Relaxed structures: Ag(001) on Ta2C(0001) (anti-CdI2 structure)

The metal film is strained to fit the substrate, and the learned potential PET-MAD placed it. DFT then relaxed the substrate's upper half and the film's two nearest planes, with the rest of the film rigid.

The substrate's slab alone (24 C and 48 Ta atoms), relaxed in r2SCAN+rVV10:
72
Lattice="-4.6542 -8.0614 0 10.8599 -2.6871 0 0 0 27.0982" pbc="T T F"
Ta 4.656 -9.853 5.5
Ta -3.101 -7.166 5.5
Ta 0.001 -7.166 5.5
Ta 3.104 -7.166 5.5
Ta 6.207 -7.166 5.5
Ta -1.55 -4.479 5.5
Ta 1.553 -4.479 5.5
Ta 4.656 -4.479 5.5
Ta 7.758 -4.479 5.5
Ta 0.001 -1.792 5.5
Ta 3.104 -1.792 5.5
Ta 6.207 -1.792 5.5
C -1.551 -8.062 6.71
C 1.552 -8.062 6.71
C 4.655 -8.062 6.71
C -3.102 -5.375 6.71
C 0.001 -5.375 6.71
C 3.103 -5.375 6.71
C 6.206 -5.375 6.71
C -1.551 -2.687 6.71
C 1.552 -2.688 6.71
C 4.655 -2.688 6.71
C 7.758 -2.688 6.71
C 0.001 0 6.71
Ta 0 -8.957 7.956
Ta 3.103 -8.957 7.956
Ta 6.206 -8.957 7.956
Ta -1.551 -6.27 7.956
Ta 1.551 -6.27 7.956
Ta 4.654 -6.27 7.956
Ta 7.757 -6.27 7.956
Ta 0 -3.583 7.956
Ta 3.103 -3.583 7.956
Ta 6.206 -3.583 7.956
Ta 9.309 -3.583 7.956
Ta 1.551 -0.896 7.956
Ta 4.649 -9.848 10.431
Ta -3.108 -7.161 10.431
Ta -0.005 -7.161 10.431
Ta 3.098 -7.161 10.431
Ta 6.2 -7.161 10.431
Ta -1.557 -4.474 10.431
Ta 1.546 -4.474 10.431
Ta 4.649 -4.474 10.431
Ta 7.752 -4.474 10.431
Ta -0.005 -1.787 10.431
Ta 3.098 -1.787 10.431
Ta 6.2 -1.787 10.431
C 6.203 -10.745 11.674
C -1.554 -8.058 11.674
C 1.548 -8.058 11.674
C 4.651 -8.058 11.674
C 7.754 -8.058 11.674
C -0.003 -5.371 11.674
C 3.1 -5.371 11.674
C 6.203 -5.371 11.674
C 9.306 -5.371 11.674
C 1.548 -2.684 11.674
C 4.651 -2.684 11.674
C 7.754 -2.684 11.674
Ta -0.001 -8.955 12.886
Ta 3.102 -8.955 12.886
Ta 6.205 -8.955 12.886
Ta -1.552 -6.268 12.886
Ta 1.551 -6.268 12.886
Ta 4.653 -6.268 12.886
Ta 7.756 -6.268 12.886
Ta -0.001 -3.581 12.886
Ta 3.102 -3.581 12.886
Ta 6.205 -3.581 12.886
Ta 9.308 -3.581 12.886
Ta 1.551 -0.894 12.886

The strained film alone (48 Ag atoms), relaxed in r2SCAN+rVV10:
48
Lattice="-4.6542 -8.0614 0 10.8599 -2.6871 0 0 0 27.0982" pbc="T T F"
Ag 4.94 -8.938 15.127
Ag 2.225 -8.266 15.127
Ag -0.49 -7.595 15.127
Ag -3.205 -6.923 15.127
Ag 8.301 -6.699 15.127
Ag 5.586 -6.027 15.127
Ag 2.871 -5.355 15.127
Ag 0.156 -4.684 15.127
Ag 8.947 -3.788 15.127
Ag 6.232 -3.116 15.127
Ag 3.517 -2.444 15.127
Ag 0.802 -1.772 15.127
Ag 6.621 -7.818 17.135
Ag 3.906 -7.146 17.135
Ag 1.191 -6.475 17.135
Ag -1.524 -5.803 17.135
Ag 7.267 -4.907 17.135
Ag 4.552 -4.235 17.135
Ag 1.837 -3.564 17.135
Ag -0.878 -2.892 17.135
Ag 10.629 -2.668 17.135
Ag 7.914 -1.996 17.135
Ag 5.199 -1.324 17.135
Ag 2.484 -0.653 17.135
Ag 4.941 -8.937 19.175
Ag 2.227 -8.265 19.175
Ag -0.488 -7.593 19.175
Ag -3.203 -6.921 19.175
Ag 8.303 -6.697 19.175
Ag 5.588 -6.026 19.175
Ag 2.873 -5.354 19.175
Ag 0.158 -4.682 19.175
Ag 8.949 -3.786 19.175
Ag 6.234 -3.115 19.175
Ag 3.519 -2.443 19.175
Ag 0.804 -1.771 19.175
Ag 6.622 -7.817 21.213
Ag 3.907 -7.145 21.213
Ag 1.192 -6.473 21.213
Ag -1.523 -5.802 21.213
Ag 7.269 -4.906 21.213
Ag 4.554 -4.234 21.213
Ag 1.839 -3.562 21.213
Ag -0.876 -2.891 21.213
Ag 10.63 -2.667 21.213
Ag 7.915 -1.995 21.213
Ag 5.2 -1.323 21.213
Ag 2.485 -0.651 21.213
